Relaxed surfaces of K4SbBi3O12 (R-3)

Miller indices refer to the conventional cell with roughly a = 11.2 Å, c = 18.3 Å. A slab's termination, or an adsorbate's site, needn't be the most stable one. Unless it was free, the lattice is the bulk crystal's, which may come from another functional.

A (0001) slab (12 Bi, 16 K, 48 O and 4 Sb atoms), relaxed in r2SCAN:
80
Lattice="11.2421 0 0 -5.621 9.7359 0 0 0 26.7861" pbc="T T F"
K 2.768 4.85 7.943
K -2.805 4.914 7.943
K 0.037 9.708 7.943
K 0 0 8.01
O 1.135 2.016 9.104
O -1.688 2.931 9.101
O 3.927 6.808 9.101
O -4.443 7.745 9.104
O -2.238 9.732 9.101
O 3.307 9.711 9.104
O 6.618 1.959 9.186
O 4.008 3.025 9.186
O 6.237 4.752 9.186
O 0.567 4.946 9.18
O -1.621 6.772 9.18
O 1.054 7.754 9.18
Bi 8.384 1.634 10.288
Bi 2.844 1.658 10.288
Bi 5.635 6.443 10.288
Sb 0 6.491 10.311
Sb 5.621 3.245 10.371
Bi -0.013 3.289 10.374
Bi -2.766 8.103 10.374
Bi 2.779 8.08 10.374
O 4.565 1.965 11.502
O 7.258 2.971 11.502
O 5.04 4.8 11.502
O -0.625 4.985 11.496
O 1.617 6.702 11.496
O -0.991 7.785 11.496
O 2.276 0.033 11.551
O 7.845 0.01 11.565
O 10.076 1.954 11.551
O 1.707 2.937 11.565
O 7.311 6.789 11.565
O 4.512 7.749 11.551
K 0 0 12.915
K 5.589 0.025 12.915
K 8.426 4.827 12.915
K 2.848 4.883 12.915
K 8.394 1.607 13.871
K 2.816 1.663 13.871
K 0 6.491 13.871
K 5.653 6.465 13.871
O -1.707 3.554 15.222
O 1.166 4.536 15.235
O -2.276 6.458 15.235
O 3.397 6.481 15.222
O 1.109 8.478 15.235
O -1.69 9.438 15.222
O 0.625 1.506 15.29
O 6.202 1.69 15.285
O 3.984 3.52 15.285
O 6.677 4.526 15.285
O -4.63 8.441 15.29
O 4.004 9.525 15.29
Bi 0.013 3.202 16.412
Sb 5.621 3.245 16.415
Bi -2.855 8.123 16.412
Bi 2.842 8.147 16.412
Sb 0 0 16.475
Bi 5.607 0.047 16.498
Bi 8.398 4.833 16.498
Bi 2.858 4.856 16.498
O -0.567 1.545 17.606
O 5.005 1.739 17.6
O 7.234 3.465 17.6
O 4.624 4.532 17.6
O 4.567 8.472 17.606
O -4 9.455 17.606
O 1.688 3.559 17.685
O -1.135 4.475 17.682
O -3.383 6.494 17.685
O 2.314 6.516 17.682
O -1.178 8.482 17.682
O 1.694 9.418 17.685
K 2.805 1.577 18.843
K 8.474 1.641 18.843
K 0 6.491 18.776
K 5.584 6.518 18.843
